Relaxed structures: Bi(0001) on BaSO4(001) (baryte structure)

The metal film is strained to fit the substrate, and the learned potential PET-MAD placed it. DFT then relaxed the substrate's upper half and the film's two nearest planes, with the rest of the film rigid.

The substrate's slab alone (24 Ba, 96 O and 24 S atoms), relaxed in r2SCAN+rVV10:
144
Lattice="-8.8478 0 0 0 -16.2237 0 0 0 37.0747" pbc="T T F"
O -7.122 -15.113 5.5
O -7.122 -9.705 5.5
O -7.122 -4.297 5.5
O -0.708 -15.346 5.826
O -0.708 -9.938 5.826
O -0.708 -4.53 5.826
S -8.257 -15.111 6.445
O -3.685 -13.718 6.386
Ba -6.027 -12.349 6.414
S -8.257 -9.703 6.445
O -3.685 -8.31 6.386
Ba -6.027 -6.941 6.414
S -8.257 -4.295 6.445
O -3.685 -2.902 6.386
Ba -6.027 -1.533 6.414
O -3.839 -16.156 6.521
O -3.839 -10.748 6.521
O -3.839 -5.34 6.521
O -8.248 -13.801 7.187
O -8.248 -8.393 7.187
O -8.248 -2.985 7.187
S -3.863 -14.886 7.285
S -3.863 -9.478 7.285
S -3.863 -4.07 7.285
O -8.02 -16.197 7.463
Ba -1.658 -12.148 7.543
O -8.02 -10.789 7.463
Ba -1.658 -6.74 7.543
O -8.02 -5.381 7.463
Ba -1.658 -1.332 7.543
O -5.173 -14.75 7.966
O -5.173 -9.342 7.966
O -5.173 -3.934 7.966
O -2.744 -14.902 8.265
O -2.744 -9.494 8.265
O -2.744 -4.087 8.265
O -6.094 -12.162 9.077
O -6.094 -6.755 9.077
O -6.094 -1.347 9.077
O -3.669 -12.204 9.445
O -3.669 -6.796 9.445
O -3.669 -1.388 9.445
Ba -7.23 -14.892 9.808
Ba -7.23 -9.484 9.808
Ba -7.23 -4.076 9.808
O -0.707 -13.355 10
O -0.738 -10.952 10.01
O -0.707 -7.947 10
O -0.738 -5.544 10.01
O -0.707 -2.539 10
O -0.738 -0.137 10.01
S -4.996 -12.179 10.074
S -4.996 -6.771 10.074
S -4.996 -1.364 10.074
O -5.162 -13.378 10.94
S -0.574 -12.155 10.877
O -5.129 -10.969 10.929
O -5.162 -7.97 10.94
S -0.574 -6.747 10.877
O -5.129 -5.561 10.929
O -5.162 -2.562 10.94
S -0.574 -1.339 10.877
O -5.129 -0.153 10.929
Ba -2.798 -14.854 11.076
Ba -2.798 -9.446 11.076
Ba -2.798 -4.038 11.076
O -8.092 -12.141 11.498
O -8.092 -6.733 11.498
O -8.092 -1.325 11.498
O -1.666 -12.168 11.875
O -1.666 -6.76 11.875
O -1.666 -1.352 11.875
O -7.205 -14.846 12.613
O -7.204 -9.442 12.608
O -7.198 -4.032 12.617
O -0.779 -14.888 12.986
O -0.778 -9.48 12.983
O -0.773 -4.072 12.982
Ba -6.07 -12.178 13.407
Ba -6.069 -6.771 13.406
Ba -6.069 -1.362 13.409
O -3.71 -13.655 13.542
O -3.741 -10.656 13.549
O -3.707 -8.247 13.539
O -3.708 -2.839 13.54
O -3.739 -16.064 13.55
S -8.297 -14.871 13.608
S -8.296 -9.463 13.605
O -3.741 -5.248 13.552
S -8.294 -4.055 13.609
S -3.876 -14.855 14.406
S -3.877 -9.446 14.404
S -3.871 -4.037 14.407
O -8.132 -16.077 14.471
O -8.17 -13.674 14.491
O -8.132 -10.668 14.469
O -8.166 -8.265 14.485
O -8.132 -5.261 14.473
O -8.168 -2.858 14.491
Ba -1.644 -12.139 14.676
Ba -1.642 -6.733 14.676
Ba -1.642 -1.323 14.676
O -5.203 -14.834 15.036
O -5.206 -9.421 15.031
O -5.193 -4.013 15.046
O -2.779 -14.871 15.405
O -2.782 -9.463 15.404
O -2.766 -4.053 15.398
O -6.139 -12.134 16.217
O -6.135 -6.721 16.215
O -6.147 -1.319 16.221
O -3.71 -12.279 16.517
O -3.706 -6.86 16.515
O -3.718 -1.469 16.509
Ba -7.226 -14.889 16.943
Ba -7.224 -9.476 16.94
Ba -7.226 -4.078 16.943
O -0.854 -10.845 17.028
O -0.859 -0.027 17.032
O -0.857 -5.432 17.055
S -5.021 -12.15 17.198
O -0.658 -7.84 17.234
S -5.017 -6.739 17.196
S -5.024 -1.336 17.196
O -0.645 -13.245 17.283
O -0.647 -2.428 17.278
S -0.624 -11.941 18.037
O -5.05 -10.883 17.966
S -0.622 -6.56 18.029
O -5.05 -5.476 17.971
S -0.631 -1.127 18.038
O -5.047 -0.068 17.963
Ba -2.858 -14.693 18.062
O -5.196 -13.322 18.092
Ba -2.856 -9.289 18.063
O -5.19 -7.915 18.085
Ba -2.861 -3.878 18.055
O -5.198 -2.506 18.093
O -8.159 -6.372 18.639
O -8.17 -11.725 18.655
O -8.181 -0.911 18.664
O -1.758 -11.939 18.982
O -1.747 -6.583 18.983
O -1.77 -1.131 18.978

The substrate's slab alone (24 Ba, 96 O and 24 S atoms), relaxed in r2SCAN+rVV10:
144
Lattice="-8.8478 0 0 0 -16.2237 0 0 0 37.0747" pbc="T T F"
O -7.122 -15.113 5.5
O -7.122 -9.705 5.5
O -7.122 -4.297 5.5
O -0.708 -15.346 5.826
O -0.708 -9.938 5.826
O -0.708 -4.53 5.826
S -8.257 -15.111 6.445
O -3.685 -13.718 6.386
Ba -6.027 -12.349 6.414
S -8.257 -9.703 6.445
O -3.685 -8.31 6.386
Ba -6.027 -6.941 6.414
S -8.257 -4.295 6.445
O -3.685 -2.902 6.386
Ba -6.027 -1.533 6.414
O -3.839 -16.156 6.521
O -3.839 -10.748 6.521
O -3.839 -5.34 6.521
O -8.248 -13.801 7.187
O -8.248 -8.393 7.187
O -8.248 -2.985 7.187
S -3.863 -14.886 7.285
S -3.863 -9.478 7.285
S -3.863 -4.07 7.285
O -8.02 -16.197 7.463
Ba -1.658 -12.148 7.543
O -8.02 -10.789 7.463
Ba -1.658 -6.74 7.543
O -8.02 -5.381 7.463
Ba -1.658 -1.332 7.543
O -5.173 -14.75 7.966
O -5.173 -9.342 7.966
O -5.173 -3.934 7.966
O -2.744 -14.902 8.265
O -2.744 -9.494 8.265
O -2.744 -4.087 8.265
O -6.094 -12.162 9.077
O -6.094 -6.755 9.077
O -6.094 -1.347 9.077
O -3.669 -12.204 9.445
O -3.669 -6.796 9.445
O -3.669 -1.388 9.445
Ba -7.23 -14.892 9.808
Ba -7.23 -9.484 9.808
Ba -7.23 -4.076 9.808
O -0.707 -13.355 10
O -0.738 -10.952 10.01
O -0.707 -7.947 10
O -0.738 -5.544 10.01
O -0.707 -2.539 10
O -0.738 -0.137 10.01
S -4.996 -12.179 10.074
S -4.996 -6.771 10.074
S -4.996 -1.364 10.074
O -5.162 -13.378 10.94
S -0.574 -12.155 10.877
O -5.129 -10.969 10.929
O -5.162 -7.97 10.94
S -0.574 -6.747 10.877
O -5.129 -5.561 10.929
O -5.162 -2.562 10.94
S -0.574 -1.339 10.877
O -5.129 -0.153 10.929
Ba -2.798 -14.854 11.076
Ba -2.798 -9.446 11.076
Ba -2.798 -4.038 11.076
O -8.092 -12.141 11.498
O -8.092 -6.733 11.498
O -8.092 -1.325 11.498
O -1.666 -12.168 11.875
O -1.666 -6.76 11.875
O -1.666 -1.352 11.875
O -7.182 -14.872 12.606
O -7.182 -9.464 12.606
O -7.182 -4.056 12.606
O -0.757 -14.898 12.979
O -0.757 -9.49 12.979
O -0.757 -4.082 12.979
Ba -6.053 -12.18 13.404
Ba -6.053 -6.772 13.404
Ba -6.053 -1.364 13.404
O -3.689 -13.655 13.538
O -3.689 -8.247 13.538
O -3.689 -2.84 13.538
O -3.723 -16.064 13.551
S -8.276 -14.882 13.602
O -3.723 -10.657 13.551
S -8.276 -9.474 13.602
O -3.723 -5.249 13.551
S -8.276 -4.066 13.602
S -3.856 -14.853 14.405
S -3.856 -9.445 14.405
S -3.856 -4.037 14.405
O -8.114 -16.083 14.473
O -8.145 -13.68 14.477
O -8.114 -10.675 14.473
O -8.145 -8.272 14.477
O -8.114 -5.267 14.473
O -8.145 -2.864 14.477
Ba -1.621 -12.141 14.673
Ba -1.621 -6.733 14.673
Ba -1.621 -1.325 14.673
O -5.182 -14.827 15.034
O -5.182 -9.419 15.034
O -5.182 -4.011 15.034
O -2.758 -14.869 15.402
O -2.758 -9.461 15.402
O -2.758 -4.053 15.402
O -6.11 -12.13 16.214
O -6.11 -6.722 16.214
O -6.11 -1.314 16.214
O -3.682 -12.28 16.513
O -3.682 -6.872 16.513
O -3.682 -1.464 16.513
Ba -7.196 -14.882 16.936
Ba -7.196 -9.474 16.936
Ba -7.196 -4.066 16.936
O -0.833 -10.829 17.023
O -0.833 -5.422 17.023
O -0.833 -0.014 17.023
S -4.991 -12.145 17.193
S -4.991 -6.737 17.193
S -4.991 -1.329 17.193
O -0.616 -13.231 17.27
O -0.616 -7.823 17.27
O -0.616 -2.415 17.27
S -0.597 -11.929 18.027
O -5.016 -10.874 17.956
S -0.597 -6.521 18.027
O -5.016 -5.466 17.956
S -0.597 -1.113 18.027
O -5.016 -0.058 17.956
Ba -2.829 -14.682 18.065
O -5.168 -13.312 18.093
Ba -2.829 -9.275 18.065
O -5.168 -7.904 18.093
Ba -2.829 -3.867 18.065
O -5.168 -2.496 18.093
O -8.141 -11.711 18.643
O -8.141 -6.303 18.643
O -8.141 -0.896 18.643
O -1.727 -11.932 18.977
O -1.727 -6.524 18.977
O -1.727 -1.117 18.977

The strained film alone (48 Bi atoms), relaxed in r2SCAN+rVV10:
48
Lattice="-8.8478 0 0 0 -16.2237 0 0 0 37.0747" pbc="T T F"
Bi -7.218 -13.389 20.905
Bi -2.794 -13.389 20.905
Bi -5.006 -9.333 20.905
Bi -0.582 -9.333 20.905
Bi -7.218 -5.277 20.905
Bi -2.794 -5.277 20.905
Bi -5.006 -1.221 20.905
Bi -0.582 -1.221 20.905
Bi -5.006 -14.773 22.503
Bi -0.582 -14.773 22.503
Bi -7.218 -10.717 22.503
Bi -2.794 -10.717 22.503
Bi -5.006 -6.661 22.503
Bi -0.582 -6.661 22.503
Bi -7.218 -2.605 22.503
Bi -2.794 -2.605 22.503
Bi -5.007 -12.212 24.963
Bi -0.583 -12.212 24.963
Bi -7.218 -8.156 24.963
Bi -2.795 -8.156 24.963
Bi -5.007 -4.1 24.963
Bi -0.583 -4.1 24.963
Bi -7.218 -0.044 24.963
Bi -2.795 -0.044 24.963
Bi -7.218 -13.564 26.576
Bi -2.795 -13.564 26.576
Bi -5.007 -9.508 26.576
Bi -0.583 -9.508 26.576
Bi -7.218 -5.452 26.576
Bi -2.795 -5.452 26.576
Bi -5.007 -1.396 26.576
Bi -0.583 -1.396 26.576
Bi -5.007 -14.916 28.974
Bi -0.583 -14.916 28.974
Bi -7.218 -10.86 28.974
Bi -2.795 -10.86 28.974
Bi -5.007 -6.804 28.974
Bi -0.583 -6.804 28.974
Bi -7.218 -2.748 28.974
Bi -2.795 -2.748 28.974
Bi -5.007 -12.212 30.587
Bi -0.583 -12.212 30.587
Bi -7.218 -8.156 30.587
Bi -2.795 -8.156 30.587
Bi -5.007 -4.1 30.587
Bi -0.583 -4.1 30.587
Bi -7.218 -0.044 30.587
Bi -2.795 -0.044 30.587
